Relaxed structures: amorphous SiO2/HfO2 with an oxide layer of 50% Po and 50% Ra

Each slab has the added oxide between SiO2 below and HfO2 above. Learned potentials melted, quenched and relaxed it. DFT then relaxed only its middle, for up to 12 steps.

A slab (Hf24O108Po4Ra4Si24), relaxed in r2SCAN:
164
Lattice="10.5 0 0 0 10.5 0 0 0 30" pbc="T T F"
O 7.79 6.24 5.41
O 10.41 6.859 5.4
O 4.939 6.402 5.462
O 6.233 4.165 5.635
O 9.533 4.225 5.74
O 2.525 7.428 5.785
O 0.733 9.463 5.771
O 2.498 0.951 5.95
O 7.831 2.153 6.032
Si 6.339 5.727 5.965
Si 9.263 5.832 5.993
O 10.414 1.648 6.057
Si 0.988 7.881 6.12
O 5.089 1.95 6.194
Si 1.001 0.464 6.398
Si 6.422 2.822 6.503
Si 9.294 2.764 6.466
Si 3.802 6.824 6.577
Si 3.625 1.691 6.862
O 2.949 3.075 7.348
O 4.55 7.909 7.542
O 3.467 5.588 7.61
O 6.349 5.993 7.572
O 9.305 6.053 7.617
O 0.857 7.606 7.723
O 0.977 0.293 8.004
O 1.061 4.887 7.96
O 7.126 8.416 8.047
O 3.947 0.714 8.095
O 9.174 3.035 8.089
O 6.599 3.22 8.089
Si 2.572 4.368 8.223
Si 5.906 7.375 8.277
Si 0.24 6.236 8.353
O 9.079 9.995 8.735
O 6.504 0.295 8.84
Si 7.905 3.385 9.067
Si 7.565 9.588 9.066
Si 4.972 0.646 9.332
Si 0.097 10.334 9.289
O 7.762 4.941 9.623
O 2.917 4.216 9.775
O 5.685 6.82 9.771
O 0.079 6.211 9.923
O 0.731 9.005 10.007
O 4.944 2.057 10.079
O 4.43 10.019 10.346
O 0.165 0.94 10.5
O 8.041 2.554 10.46
Si 6.558 5.615 10.482
O 7.481 9.019 10.582
O 5.717 4.358 10.999
Si 5.16 2.905 11.431
Si 2.901 4.528 11.374
Si 0.167 5.765 11.468
Si 1.098 8.675 11.543
O 7.03 6.56 11.737
O 1.306 4.63 11.772
Si 6.915 8.191 11.829
O 2.697 8.716 11.817
O 3.586 5.848 11.926
Si 4.066 9.616 11.87
Si 10.388 0.751 12.123
Si 7.898 2.255 12.083
O 3.668 3.205 12.054
O 9.284 5.374 12.083
O 0.702 7.204 12.093
O 5.342 8.605 12.244
O 8.779 0.904 12.312
O 6.28 2.101 12.302
O 0.295 9.712 12.485
O 3.895 0.244 12.967
O 0.741 1.657 13.162
O 8.533 3.209 13.24
O 7.6 8.536 13.229
Po 2.585 6.709 13.783
Po 8.151 5.168 13.909
O 6.164 4.405 13.987
Po 2.538 1.56 14.364
Hf 6.014 8.353 14.462
O 4.08 7.817 14.566
O 1.203 7.812 14.94
O 10.137 4.928 14.967
O 6.654 6.795 15.42
O 2.092 0.033 15.523
O 2.348 5.635 15.509
O 9.248 7.689 15.498
O 1.385 2.794 15.733
Hf 5.939 3.501 15.711
O 6.319 1.603 15.81
Hf 9.844 2.913 15.804
O 3.981 3.129 15.817
Po 10.388 9.426 15.811
O 8.011 3.921 15.904
O 9.162 1.075 16.003
O 6.489 9.329 16.035
Hf 0.249 6.335 16.294
Hf 2.626 4.093 16.91
Hf 7.719 7.686 16.911
Hf 7.361 0.602 17.135
Ra 3.353 8.23 17.063
O 0.693 8.353 17.355
O 8.692 9.412 17.444
O 6.095 4.541 17.546
O 8.935 6.102 17.508
O 9.893 3.345 17.681
O 1.209 5.425 17.785
O 3.817 5.607 17.971
Hf 8.041 4.193 18.117
O 7.568 2.202 18.381
O 5.946 10.391 18.468
O 6.77 7.518 18.712
O 2.565 3.301 18.759
Hf 5.452 5.845 19.178
Hf 2.323 5.211 19.667
O 1.853 7.194 19.694
O 4.488 7.665 19.745
O 7.277 4.93 19.837
Ra 5.202 2.225 19.922
Ra 9.663 7.669 19.888
Ra 0.187 2.105 20.016
Hf 6.063 9.11 19.952
Hf 2.684 8.799 20.364
O 4.261 4.919 20.539
O 1.064 9.907 20.539
O 4.298 10.09 20.64
O 0.752 4.708 20.669
O 7.754 9.772 20.671
O 2.566 3.369 22.292
O 6.064 3.368 22.292
O 9.565 3.368 22.293
O 2.563 8.618 22.293
O 6.066 8.618 22.295
O 9.565 8.618 22.295
O 2.566 0.643 22.488
O 6.068 0.643 22.488
O 9.565 0.642 22.493
O 2.569 5.894 22.485
O 6.065 5.893 22.489
O 9.566 5.891 22.492
Hf 0.817 4.779 22.776
Hf 4.316 4.779 22.777
Hf 7.814 4.78 22.777
Hf 0.816 10.029 22.78
Hf 4.316 10.03 22.777
Hf 7.815 10.029 22.782
Hf 2.567 2.116 23.875
Hf 6.067 2.114 23.875
Hf 9.566 2.114 23.877
Hf 2.567 7.363 23.875
Hf 6.065 7.364 23.878
Hf 9.567 7.364 23.878
O 0.817 3.406 24.246
O 4.316 3.407 24.248
O 7.812 3.406 24.248
O 4.312 8.657 24.247
O 0.817 0.966 24.302
O 4.317 0.967 24.302
O 7.815 0.967 24.306
O 0.819 6.214 24.301
O 4.317 6.216 24.304
O 7.814 6.217 24.302
O 0.816 8.654 24.25
O 7.815 8.656 24.253

A slab (Hf24O108Po4Ra4Si24), relaxed in r2SCAN:
164
Lattice="10.5 0 0 0 10.5 0 0 0 30" pbc="T T F"
O 8.519 3.264 5.444
O 7.074 5.351 5.373
O 4.987 6.878 5.533
O 9.658 9.838 5.565
O 0.181 1.954 5.713
O 0.359 4.674 5.725
O 10.15 7.222 5.736
O 5.812 2.971 5.811
O 3.707 4.437 5.848
O 2.232 6.563 5.803
O 7.643 7.976 5.814
Si 7.146 3.866 6.042
Si 6.57 6.749 6.024
Si 9.993 3.36 6.136
Si 3.713 6.039 6.196
Si 9.18 8.419 6.24
Si 0.732 6.16 6.305
Si 0.029 0.477 6.364
O 3.584 1.677 6.456
Si 4.358 3.107 6.545
O 1.559 10.446 6.573
Si 2.772 0.63 7.415
O 6.54 6.491 7.612
O 9.819 3.483 7.747
O 7.267 3.893 7.666
O 9.779 0.637 7.809
O 3.912 6.239 7.8
O 0.684 6.24 7.935
O 9.44 8.628 7.86
O 3.672 9.899 8.016
O 4.418 3.445 8.115
O 2.139 1.494 8.643
Si 8.556 4.02 8.621
Si 5.299 6.483 8.624
O 8.817 5.601 8.944
Si 9.726 9.904 8.885
Si 10.392 5.903 9.322
O 5.199 7.966 9.272
Si 4.551 9.456 9.328
O 5.732 0.068 9.492
O 0.743 9.902 9.518
Si 4.853 3.793 9.642
O 5.514 5.302 9.698
Si 1.333 0.867 9.909
O 5.934 2.674 10.031
O 8.518 3.275 10.029
O 0.378 4.493 10.04
O 8.741 9.862 10.133
O 0.07 1.796 10.153
O 0.029 7.063 10.447
Si 10.029 3.208 10.616
Si 5.972 1.198 10.65
O 3.657 9.42 10.679
O 3.754 3.826 10.82
O 2.172 0.898 11.271
O 7.355 1.039 11.436
Si 8.164 10.152 11.635
O 4.798 0.989 11.733
Si 3.455 0.067 11.822
O 7.154 8.958 12.008
Si 0.343 7.155 12.058
O 9.989 3.208 12.207
Po 6.312 7.126 12.301
O 1.81 7.695 12.375
Si 3.595 4.031 12.452
O 2.01 3.755 12.661
O 0.126 5.67 12.674
O 4 5.546 12.918
O 9.752 7.988 12.899
O 9.187 10.43 12.86
Si 0.505 4.158 13.038
O 4.808 8.094 13.08
O 4.443 3.021 13.367
O 3.279 10.381 13.387
Hf 3.118 7.228 13.79
O 6.964 6.512 14.03
Si 9.641 9.25 13.969
O 0.651 9.717 14.436
Po 0.927 1.291 14.545
Hf 4.424 1.236 14.561
O 0.164 3.819 14.556
O 1.872 5.943 14.946
O 8.7 8.989 15.201
Po 5.802 4.58 15.256
O 5.693 0.14 15.404
O 2.688 1.41 15.595
O 3.496 7.957 15.591
Po 10.43 5.718 15.655
O 5.331 2.708 15.847
O 10.284 1.325 16.085
Ra 6.335 8.244 16.321
O 4.355 5.434 16.376
O 7.356 4.689 16.568
Ra 7.712 1.551 16.931
O 0.738 7.188 16.862
Hf 2.697 6.717 16.968
O 0.421 4.426 17.052
Ra 3.523 3.169 17.842
Ra 0.567 9.726 17.763
O 2.937 8.032 18.433
O 6.122 6.348 18.637
O 2.766 0.594 18.713
Hf 7.43 4.866 18.723
O 2.195 5.524 18.717
O 9.113 0.514 18.841
O 6.171 3.3 18.835
O 9.216 6.05 18.899
O 5.771 9.03 18.951
O 9.025 3.441 19.123
Hf 0.266 4.569 19.065
Hf 3.991 9.557 19.371
O 0.995 2.836 19.712
O 0.714 8.104 20.174
Hf 9.415 1.709 20.261
Hf 2.461 6.788 20.374
Hf 5.857 7.231 20.386
Hf 2.363 1.518 20.51
O 4.005 2.764 20.477
Hf 9.538 7.2 20.531
O 7.701 7.921 20.651
O 3.987 8.115 20.749
O 7.454 1.716 20.77
Hf 5.948 3.029 20.82
O 7.114 4.98 20.807
O 0.555 0.537 20.942
O 0.506 5.579 20.881
O 4.065 5.634 20.931
O 3.892 0.192 21.004
O 2.261 1.521 22.561
O 5.766 1.518 22.56
O 9.264 1.521 22.564
O 2.261 6.772 22.562
O 5.766 6.769 22.558
O 9.267 6.77 22.558
O 2.264 4.243 22.757
O 5.764 4.241 22.751
O 9.265 4.241 22.759
O 2.263 9.494 22.759
O 5.765 9.49 22.754
O 9.263 9.493 22.754
Hf 0.512 0.108 23.046
Hf 4.015 0.106 23.043
Hf 7.514 0.108 23.044
Hf 0.515 5.358 23.046
Hf 4.014 5.357 23.042
Hf 7.515 5.356 23.04
Hf 2.264 2.77 24.146
Hf 5.764 2.771 24.143
Hf 9.264 2.77 24.15
Hf 2.263 8.02 24.147
Hf 5.765 8.019 24.143
Hf 9.263 8.019 24.144
O 0.514 1.476 24.521
O 4.013 1.474 24.515
O 7.514 1.475 24.52
O 0.512 6.725 24.52
O 4.016 6.723 24.516
O 7.515 6.725 24.513
O 0.514 3.918 24.573
O 4.015 3.916 24.569
O 7.51 3.918 24.571
O 0.511 9.168 24.571
O 4.015 9.165 24.57
O 7.513 9.167 24.571

A slab (Hf24O108Po4Ra4Si24), relaxed in r2SCAN:
164
Lattice="10.5 0 0 0 10.5 0 0 0 30" pbc="T T F"
O 1.726 0.815 5.333
O 8.563 4.352 5.387
O 4.494 1.259 5.532
O 8.873 7.211 5.466
O 9.904 9.843 5.454
O 7.326 1.817 5.657
O 9.898 2.016 5.691
O 2.766 3.223 5.714
O 5.592 3.574 5.938
Si 0.227 0.651 5.995
Si 2.967 1.622 6.025
Si 8.208 5.837 6.043
O 6.58 5.995 5.995
Si 8.563 2.838 6.072
Si 5.797 2.002 6.2
O 1.761 5.754 6.219
Si 9.53 8.482 6.282
Si 2.728 4.519 6.668
Si 5.654 4.928 6.804
O 0.451 7.987 6.836
O 4.114 5.325 6.929
Si 1.43 6.865 7.37
O 8.553 8.902 7.495
O 0.432 0.506 7.611
O 2.876 1.287 7.62
O 8.64 5.703 7.614
O 8.455 3.114 7.686
O 5.712 1.647 7.771
O 2.737 7.598 8
O 4.429 9.681 8.047
O 2.188 3.916 8.083
O 6.353 4.644 8.25
Si 7.969 4.474 8.46
Si 1.719 0.686 8.595
O 0.811 6.047 8.622
Si 5.357 0.361 8.683
Si 3.431 8.727 8.905
O 6.681 10.021 8.913
Si 8.082 9.222 8.993
Si 1.437 4.726 9.313
O 2.224 9.772 9.261
O 8.095 7.753 9.658
O 1.408 1.56 9.945
O 9.056 10.15 9.912
O 8.1 4.337 10.026
O 4.788 0.963 10.066
O 4.306 8.075 10.146
O 0.161 4.168 10.174
O 2.571 5.009 10.369
Si 9.338 4.549 11.015
Si 8.168 7.395 11.221
Si 1.469 1.027 11.51
O 9.128 6.104 11.515
Si 4.989 7.334 11.455
Si 9.48 10.079 11.478
Si 4.592 1.175 11.648
O 6.619 7.21 11.595
O 0.596 10.143 11.582
O 4.447 5.863 11.712
Si 2.885 5.421 11.906
O 3.008 0.873 11.974
O 8.899 8.635 12.025
O 5.009 2.642 12.197
O 8.903 0.849 12.332
O 9.167 3.59 12.287
O 1.99 6.647 12.428
O 5.537 0.115 12.451
O 0.711 2.006 12.581
O 4.62 8.196 12.77
O 2.722 4.126 12.851
Si 9.631 2.184 12.971
Si 5.266 9.461 13.544
Po 0.311 6.93 13.84
Po 4.152 3.178 14.018
O 1.061 8.716 14.298
O 6.633 9.069 14.365
O 9.251 2.369 14.536
O 4.813 4.894 14.619
O 4.051 9.851 14.555
O 6.016 2.44 15.112
Po 3.09 7.97 15.18
O 1.481 6.141 15.312
O 9.217 7.228 15.282
Po 6.984 7.347 15.571
Hf 7.722 2.909 15.82
O 4.951 7.517 16.167
Ra 10.103 9.768 16.482
Ra 5.183 0.32 16.759
O 7.697 4.641 16.844
O 2.421 8.804 16.833
O 7.567 8.456 17.112
O 7.926 1.578 17.173
Ra 4.131 4.798 17.316
Ra 0.049 5.165 17.278
O 3.352 2.168 17.436
O 0.759 7.304 18.654
O 1.055 2.975 18.765
O 6.179 3.169 18.807
O 3.546 6.888 18.787
O 1.07 10.324 18.783
O 6.241 6.642 18.875
O 8.862 10.142 18.895
O 3.662 10.184 18.857
Hf 2.417 1.435 18.973
Hf 7.406 4.909 19.002
Hf 2.448 8.491 19.026
O 6.401 10.23 19.061
O 8.802 6.387 19.228
Hf 7.744 1.431 19.267
O 8.824 3.497 19.313
Hf 7.627 8.408 19.276
O 4.027 4.829 20.284
O 3.9 1.634 20.405
Hf 10.491 3.093 20.425
Hf 4.836 6.726 20.371
Hf 10.411 6.892 20.417
Hf 10.316 10.204 20.414
Hf 5.115 3.231 20.543
Hf 4.949 10.218 20.469
O 9.201 1.414 20.644
O 3.836 8.499 20.699
O 9.114 8.478 20.688
O 0.653 5.006 20.8
O 1.217 1.424 20.911
O 6.459 1.49 20.926
O 6.59 4.872 20.9
O 6.366 8.419 20.871
O 1.204 8.52 20.87
O 0.016 3.214 22.567
O 5.266 3.214 22.573
O 0.014 6.715 22.569
O 5.264 6.717 22.573
O 0.014 10.214 22.568
O 5.263 10.215 22.574
O 2.545 3.215 22.767
O 7.793 3.216 22.77
O 2.543 6.715 22.767
O 7.791 6.718 22.771
O 2.542 10.215 22.768
O 7.791 10.216 22.771
Hf 1.431 1.465 23.051
Hf 6.68 1.466 23.059
Hf 1.432 4.963 23.052
Hf 6.682 4.966 23.057
Hf 1.43 8.465 23.052
Hf 6.678 8.466 23.061
Hf 4.017 3.214 24.157
Hf 9.269 3.215 24.155
Hf 4.014 6.714 24.158
Hf 9.267 6.715 24.155
Hf 4.014 10.214 24.158
Hf 9.267 10.215 24.155
O 0.062 1.466 24.523
O 5.311 1.464 24.53
O 0.063 4.963 24.523
O 5.311 4.964 24.528
O 0.062 8.465 24.526
O 5.31 8.465 24.533
O 2.869 1.466 24.581
O 8.122 1.466 24.584
O 2.871 4.965 24.581
O 8.123 4.968 24.583
O 2.869 8.465 24.579
O 8.122 8.467 24.584

A slab (Hf24O108Po4Ra4Si24), relaxed in r2SCAN:
164
Lattice="10.5 0 0 0 10.5 0 0 0 30" pbc="T T F"
O 9.453 1.031 5.413
O 2.692 1.472 5.425
O 0.976 9.902 5.405
O 3.265 4.152 5.648
O 9.105 8.671 5.612
O 3.424 9.337 5.598
O 4.354 6.725 5.671
O 8.498 3.562 5.794
Si 9.963 10.041 5.924
O 0.69 3.065 6.043
Si 2.359 10.477 6.02
O 5.934 4.643 6.083
O 8.193 6.123 6.138
Si 9.647 2.476 6.208
Si 2.338 2.895 6.175
Si 4.397 5.188 6.286
Si 4.208 8.184 6.418
Si 7.524 4.675 6.523
Si 8.807 7.499 6.745
O 5.645 8.907 6.696
O 9.979 10.101 7.546
O 10.143 7.243 7.608
O 2.252 0.192 7.652
O 2.799 2.696 7.732
O 9.347 2.107 7.771
O 3.351 7.867 7.771
O 7.481 0.161 7.898
O 3.961 5.355 7.854
O 7.769 8.031 7.852
Si 6.704 9.219 7.881
O 7.533 4.379 8.109
Si 9.003 0.622 8.328
Si 2.952 1.328 8.597
Si 3.072 6.487 8.606
O 1.5 6.109 8.74
O 4.458 0.77 8.86
Si 0.121 6.82 9.09
O 5.799 8.824 9.191
O 6.421 2.412 9.361
Si 6.998 3.904 9.521
O 9.072 0.656 9.931
O 9.733 5.73 9.887
O 2.088 1.401 9.957
O 5.809 4.876 9.967
Si 5.412 1.413 10.085
O 3.725 6.497 10.121
O 0.398 8.094 10.056
O 3.185 3.971 10.18
O 8.165 3.835 10.632
Si 4.335 5.039 10.603
Si 5.419 9.288 10.67
O 6.243 0.209 10.775
O 0.307 3.357 10.763
Si 9.643 4.452 10.906
O 3.925 9.723 11.06
O 8.232 9.021 11.314
O 4.68 2.155 11.374
Si 8.994 10.467 11.378
Po 2.173 2.666 11.476
Si 0.534 8.541 11.608
O 5.838 8.192 11.791
O 10.495 10.047 11.784
O 4.559 4.915 12.196
O 2.033 8.616 12.185
Si 7.304 8.32 12.449
O 9.652 4.967 12.452
Si 3.073 9.875 12.455
O 2.424 0.825 12.619
O 8.408 0.869 12.591
O 10.354 7.446 12.564
O 7.789 6.833 12.789
Po 5.652 3.106 13.089
Si 9.31 6.375 13.197
Ra 3.171 6.516 13.68
O 7.29 9.286 13.76
O 3.844 9.394 13.795
Si 7.544 0.409 13.921
O 6.154 1.235 13.921
O 4.235 3.241 14.353
O 9.438 6.308 14.754
O 8.289 0.656 15.337
O 2.25 5.301 15.742
Po 0.275 4.579 15.783
Hf 3.863 9.112 15.816
O 8.284 3.734 15.922
O 4.412 7.268 16.016
O 2.085 8.553 16.268
Po 7.557 2.061 16.786
Ra 7.628 6.315 16.801
O 0.722 3.074 16.99
O 0.233 6.087 17.117
O 4.564 10.364 17.124
Ra 3.464 2.831 17.288
Hf 2.482 6.734 17.316
O 9.086 1.623 17.901
Ra 10.396 9.711 17.865
O 3.588 5.326 18.3
O 6.517 0.827 18.724
O 8.996 7.635 18.692
O 3.826 7.966 18.702
O 1.284 1.286 18.807
O 9.096 4.549 18.804
O 6.384 4.877 18.756
O 1.334 7.57 18.803
O 6.373 7.998 18.858
Hf 5.242 9.733 19.011
Hf 10.452 2.886 19.068
O 1.167 4.552 19.106
Hf 5.09 6.35 19.339
Hf 10.27 6.173 19.351
O 3.455 2.79 20.017
O 3.633 10.079 20.119
O 8.757 9.878 20.224
O 8.883 2.602 20.364
Hf 7.614 4.446 20.38
Hf 2.436 8.105 20.445
Hf 7.844 8.077 20.398
Hf 7.596 1.04 20.467
Hf 2.324 1.1 20.486
Hf 2.554 4.522 20.512
O 8.838 6.23 20.781
O 3.646 6.277 20.75
O 1.042 2.796 20.943
O 6.432 2.815 20.941
O 6.335 6.279 20.934
O 1.235 9.726 20.881
O 6.268 9.743 20.871
O 1.102 6.372 20.959
O 2.258 1.038 22.566
O 7.509 1.037 22.568
O 2.258 4.531 22.564
O 7.507 4.534 22.569
O 2.257 8.036 22.562
O 7.506 8.035 22.567
O 4.98 1.032 22.756
O 10.23 1.04 22.763
O 4.98 4.529 22.761
O 10.229 4.535 22.76
O 4.979 8.031 22.759
O 10.229 8.036 22.762
Hf 6.098 2.782 23.049
Hf 0.843 6.285 23.046
Hf 6.094 6.281 23.05
Hf 0.845 9.787 23.048
Hf 6.096 9.783 23.049
Hf 0.848 2.788 23.05
Hf 3.512 1.031 24.15
Hf 3.507 8.03 24.147
Hf 8.761 1.037 24.153
Hf 3.509 4.529 24.15
Hf 8.76 4.534 24.153
Hf 8.757 8.034 24.152
O 2.217 2.786 24.526
O 7.466 2.785 24.526
O 2.213 6.286 24.517
O 7.463 6.288 24.524
O 2.214 9.782 24.521
O 7.464 9.785 24.524
O 4.659 2.778 24.575
O 9.909 2.788 24.579
O 4.654 6.279 24.574
O 9.905 6.284 24.575
O 4.656 9.781 24.571
O 9.906 9.787 24.574

A slab (Hf24O108Po4Ra4Si24), relaxed in r2SCAN:
164
Lattice="10.5 0 0 0 10.5 0 0 0 30" pbc="T T F"
O 9.097 1.572 5.28
O 8.231 4.339 5.368
O 7.171 6.848 5.37
O 8.261 9.441 5.425
O 0.413 10.182 5.669
Si 9.341 0.075 5.931
O 5.529 4.785 6.04
O 3.192 10.084 6.021
Si 8.939 3.014 6.072
Si 7.1 5.345 6.05
Si 7.196 8.347 6.058
O 5.653 8.899 6.075
O 5.599 0.946 6.254
O 2.897 3.779 6.493
O 10.487 3.394 6.582
Si 4.717 10.113 6.641
Si 1.708 10.411 6.653
O 1.726 1.472 7.091
O 7.702 2.66 7.095
Si 4.393 4.19 7.099
Si 1.526 3.075 7.157
Si 6.295 1.896 7.392
O 9.164 0.213 7.548
O 7.541 5.536 7.61
O 7.702 8.119 7.587
O 5.116 2.912 7.794
O 1.435 9.415 7.909
O 4.487 10.1 8.25
O 4.138 5.215 8.331
O 6.744 0.899 8.584
Si 7.386 6.855 8.554
O 1.603 3.578 8.69
Si 8.28 0.438 8.869
O 5.848 6.997 9.053
O 0.152 7.41 9.123
Si 1.283 8.586 9.235
Si 5.02 5.666 9.591
O 2.668 7.845 9.608
O 8.871 1.793 9.672
Si 4.789 0.052 9.862
O 8.222 6.659 9.859
O 8.505 9.783 9.975
O 5.791 4.314 10.124
O 3.238 0.167 10.292
Si 1.903 3.137 10.252
O 5.364 1.56 10.386
Si 9.716 6.936 10.354
O 0.872 9.633 10.393
O 1.222 1.71 10.528
O 3.478 3.252 10.453
O 5.643 9.4 10.524
Si 4.995 3.033 10.923
O 4.17 6.181 10.878
Si 1.819 0.298 11.015
Po 8.354 3.285 10.976
O 10.012 5.487 11.016
Si 2.999 7.293 11.084
O 1.388 3.989 11.533
O 9.685 8.026 11.478
Si 8.984 9.494 11.535
O 1.714 6.591 11.709
Si 0.764 5.354 12.072
Po 6.175 7.917 12.082
O 3.495 8.394 12.113
O 5.397 3.233 12.469
O 7.666 9.209 12.472
O 9.728 10.449 12.548
O 2.04 0.068 12.587
O 9.244 2.79 12.563
O 6.878 5.679 12.693
O 4.701 0.04 13.043
Si 3.322 9.72 13.144
O 0.383 5.448 13.603
O 5.662 8.034 13.941
Po 5.636 4.797 13.955
O 9.501 7.79 14.149
Hf 9.112 9.728 14.471
O 3.258 9.228 14.646
Si 9.997 6.362 14.72
Hf 5.342 10.039 14.937
O 7.348 10.438 14.936
O 10.464 0.679 15.034
O 8.787 5.374 15.093
O 6.725 3.755 15.231
Po 0.282 2.685 15.304
O 2.113 2.581 16.007
O 0.451 6.626 15.994
O 4.655 0.977 16.103
O 5.73 6.12 16.248
O 5.514 8.812 16.53
O 9.548 9.206 16.593
Hf 7.58 5.133 16.721
Ra 2.922 7.668 16.785
O 9.86 2.191 17
O 2.021 10.377 17.015
O 7.728 7.246 17.148
Si 6.117 7.474 17.127
Ra 7.042 1.62 17.195
Hf 0.158 0.21 17.276
Hf 3.196 1.436 17.521
Hf 9.772 7.233 17.689
O 9.274 5.276 17.77
O 6.76 4.197 18.38
O 1.033 7.87 18.383
O 4.773 2.207 18.629
O 5.556 7.328 18.631
O 1.88 2.336 18.847
O 6.583 0.221 19.193
O 10.474 0.288 19.183
O 3.31 0.072 19.289
O 3.555 4.649 19.614
O 9.519 7.252 19.707
Hf 5.323 3.843 19.775
O 3.059 7.443 20.015
Hf 5.034 0.667 20.247
Hf 1.098 7.43 20.334
Hf 1.64 0.659 20.397
Ra 8.777 4.656 20.395
Hf 2.106 3.636 20.514
Hf 4.887 7.36 20.485
Ra 8.447 9.592 20.582
O 0.881 5.463 20.936
O 3.273 2.068 20.987
O 5.957 2.362 21.007
O 5.808 5.604 20.971
O 0.574 2.279 21.081
O 5.491 9.191 21.051
O 0.837 9.276 21.075
O 2.031 0.434 22.682
O 7.283 0.441 22.689
O 2.033 3.937 22.683
O 7.284 3.931 22.689
O 2.033 7.435 22.687
O 7.282 7.436 22.688
O 4.755 0.437 22.878
O 10.004 0.435 22.878
O 4.755 3.935 22.881
O 10.006 3.937 22.88
O 4.756 7.435 22.882
O 10.004 7.436 22.881
Hf 0.62 2.186 23.164
Hf 5.873 2.186 23.174
Hf 0.621 5.687 23.17
Hf 5.87 5.685 23.172
Hf 0.62 9.186 23.168
Hf 5.87 9.187 23.169
Hf 3.284 0.434 24.267
Hf 8.536 0.435 24.272
Hf 3.283 3.933 24.27
Hf 8.536 3.934 24.273
Hf 3.285 7.434 24.271
Hf 8.535 7.435 24.272
O 1.99 2.186 24.637
O 1.99 5.686 24.645
O 7.241 5.687 24.644
O 1.99 9.19 24.642
O 7.24 9.189 24.642
O 4.431 2.183 24.696
O 7.241 2.189 24.652
O 9.684 2.184 24.693
O 4.431 5.684 24.696
O 9.682 5.685 24.695
O 4.431 9.185 24.693
O 9.682 9.186 24.696

A slab (Hf24O108Po4Ra4Si24), relaxed in r2SCAN:
164
Lattice="10.5 0 0 0 10.5 0 0 0 30" pbc="T T F"
O 8.393 4.509 5.268
O 8.244 7.063 5.258
O 7.973 9.884 5.342
O 0.347 5.81 5.479
O 7.394 2.097 5.61
O 5.726 4.216 5.743
O 3.001 4.612 5.772
Si 9.213 5.822 5.794
O 9.852 1.128 5.946
Si 7.237 3.66 6.046
Si 8.248 0.815 6.118
Si 8.273 8.459 6.099
O 0.649 3.451 6.189
Si 1.443 4.853 6.282
O 4.195 2.248 6.379
Si 4.308 3.884 6.466
O 9.821 8.393 6.536
Si 0.405 1.994 6.826
O 1.873 1.411 7.077
O 1.326 9.439 7.346
O 9.158 5.789 7.421
Si 3.43 1.327 7.466
O 7.431 8.527 7.514
O 3.8 10.243 7.571
O 7.784 0.582 7.672
O 7.485 3.846 7.659
O 1.698 5.361 7.813
Si 0.031 8.687 7.939
O 4.382 4.26 8.07
O 3.086 7.684 8.133
O 10.147 2.132 8.222
Si 2.68 9.255 8.194
Si 8.338 4.94 8.517
Si 7.905 9.722 8.553
Si 1.965 6.646 8.752
O 0.535 7.417 8.809
O 3.798 1.893 8.938
O 9.495 9.501 8.883
O 9.505 4.326 9.445
Si 4.335 3.359 9.547
Si 10.396 3.001 9.578
O 7.393 5.59 9.674
O 2.414 9.617 9.778
O 7.07 9.647 9.909
O 5.93 3.417 9.989
O 1.385 3.508 9.96
O 3.732 4.765 10.278
O 1.871 6.186 10.337
O 9.846 2.167 10.836
Si 2.205 4.632 10.809
Si 6.694 4.567 10.769
O 3.841 2.644 11.09
Si 2.72 9.388 11.343
O 5.355 0.377 11.411
Si 6.808 10.187 11.418
O 3.99 8.341 11.476
O 7.771 0.945 11.691
O 7.823 3.73 11.652
Si 8.602 2.281 11.843
Si 4.199 1.379 11.912
O 6.09 5.63 11.87
O 2.985 0.289 12.125
O 1.475 8.828 12.19
O 2.033 4.516 12.41
Po 4.179 6.573 12.428
O 7.034 9.008 12.509
Po 8.591 6.402 12.648
O 10.026 7.629 13.225
O 4.439 1.987 13.425
O 9.12 2.264 13.371
O 9.804 4.904 13.413
Si 1.049 8.07 13.547
O 2.138 6.833 13.723
O 4.956 7.414 14.047
Si 9.363 3.556 14.319
O 7.659 6.754 14.328
Hf 1.473 4.804 14.365
Hf 6.774 8.666 14.579
O 5.822 10.498 14.674
Po 3.973 0.667 14.855
O 0.981 8.909 14.93
O 0.303 3.295 15.028
O 8.086 3.808 15.201
O 8.459 9.414 15.369
O 3.062 4.287 15.522
O 0.784 5.955 15.828
O 4.668 1.924 16.229
Ra 7.745 1.419 16.426
Ra 3.315 7.019 16.386
O 5.965 8.426 16.424
Hf 10.078 8.93 16.463
Ra 6.936 5.552 16.727
O 3.517 9.808 16.955
Po 3.248 3.186 17.304
O 9.345 7.259 17.32
O 9.874 0.08 17.6
Hf 10.431 5.534 17.605
O 1.308 8.648 17.719
O 9.132 4.146 17.813
O 4.91 4.106 17.923
O 1.632 4.525 18.11
Hf 5.253 9.44 18.065
Si 2.338 9.804 18.122
O 1.919 0.855 18.418
O 7.009 10.253 18.509
O 4.918 7.649 18.682
O 4.756 0.829 19.146
Hf 10.258 0.949 19.448
O 8.378 2.029 19.521
O 7.113 4.861 19.485
O 3.436 5.582 19.487
O 3.17 9.348 19.492
O 10.312 5.517 19.739
Ra 8.144 7.924 19.759
O 3.03 2.986 20.029
Hf 8.856 3.975 19.965
Hf 5.183 4.549 20.021
Hf 6.619 0.891 20.181
Hf 1.724 4.653 20.179
Hf 3.129 1.041 20.345
O 0.322 2.91 20.389
Hf 3.705 7.433 20.366
O 9.275 10.18 20.513
O 1.251 0.216 20.693
O 5.708 2.702 20.683
O 5.333 6.403 20.805
O 1.894 6.647 21.003
O 5.881 9.752 21.046
O 7.481 7.033 21.914
O 9.815 8.09 21.973
O 9.156 4.078 22.056
O 4.053 4.551 22.282
O 4.07 1.171 22.442
O 6.684 1.169 22.391
O 9.391 1.274 22.42
O 6.581 4.616 22.401
O 4.12 8.021 22.406
Hf 10.478 10.081 22.356
O 1.299 4.644 22.625
Hf 0.629 6.64 22.608
Hf 5.56 2.897 22.778
Hf 5.666 6.431 22.808
O 1.371 0.985 22.95
Hf 0.228 2.842 22.885
Hf 5.467 10.11 23.121
O 1.392 8.588 23.155
Hf 8.242 7.852 23.479
O 6.266 8.379 23.61
Hf 8.153 4.544 23.803
O 9.545 6.277 23.815
Hf 2.847 4.646 23.927
O 8.981 9.752 23.918
Hf 8.021 1.231 23.956
Hf 2.946 1.367 24.089
Hf 3.087 7.993 24.064
O 4.193 2.967 24.318
O 6.914 2.983 24.286
O 7.115 6.218 24.305
O 4.272 6.259 24.327
O 9.389 2.901 24.438
O 1.817 6.402 24.369
O 1.716 2.976 24.49
O 3.648 9.948 24.513
O 6.404 0.288 24.696
